Relaxed structures: R-3c Ga2O3(0001) on F-43m BN(111)B

1 cell of Ga2O3(0001) on 4 of BN(111)B, with [2-1-10] along [10-1]; the film is strained by +2.4% and +2.4% in the plane and −1.6% along its normal. The learned potential PET-MAD placed the film on the substrate, for up to three pairs of terminations. DFT then relaxed up to 6 Å on each side of the interface, with the rest of the substrate held and the rest of the film rigid, and the same atoms of each slab alone.

The strained slab of R-3c Ga2O3(0001) alone (16 Ga and 24 O atoms), relaxed in r2SCAN+rVV10:
40
Lattice="5.1061 0 0 -2.5531 4.422 0 0 0 28.8" pbc="T T F"
O 2.754 0.45 6.696
Ga 3.595 2.029 6.66
O 0.277 2.089 6.696
O 2.649 3.546 6.696
Ga 1.042 0.554 7.526
Ga 1.042 3.502 7.896
O 4.57 0.556 8.88
O 1.834 1.92 8.88
O -0.723 3.608 8.881
Ga 3.595 2.028 9.733
Ga 1.043 0.554 10.29
O 2.813 0.688 11.1
O 0.04 2.019 11.101
O 2.827 3.375 11.1
Ga 1.042 3.501 11.887
Ga 3.595 2.027 12.501
O 4.37 0.419 13.296
O 1.816 2.16 13.296
O -0.506 3.501 13.295
Ga 1.043 0.553 14.09
Ga 1.043 3.501 14.703
O 2.591 0.552 15.498
O 0.269 1.895 15.498
O 2.821 3.635 15.498
Ga 3.596 2.027 16.291
Ga 1.042 0.553 16.905
O 4.369 0.686 17.7
O 2.047 2.027 17.699
O -0.736 3.367 17.7
Ga 1.042 3.501 18.504
Ga 3.595 2.026 19.077
O 2.807 0.443 19.918
O 0.256 2.136 19.918
O 2.619 3.501 19.918
Ga 1.042 0.552 20.901
Ga 1.043 3.5 21.27
O 4.54 0.509 22.107
O 1.81 1.966 22.11
O -0.668 3.603 22.109
Ga 3.596 2.027 22.193
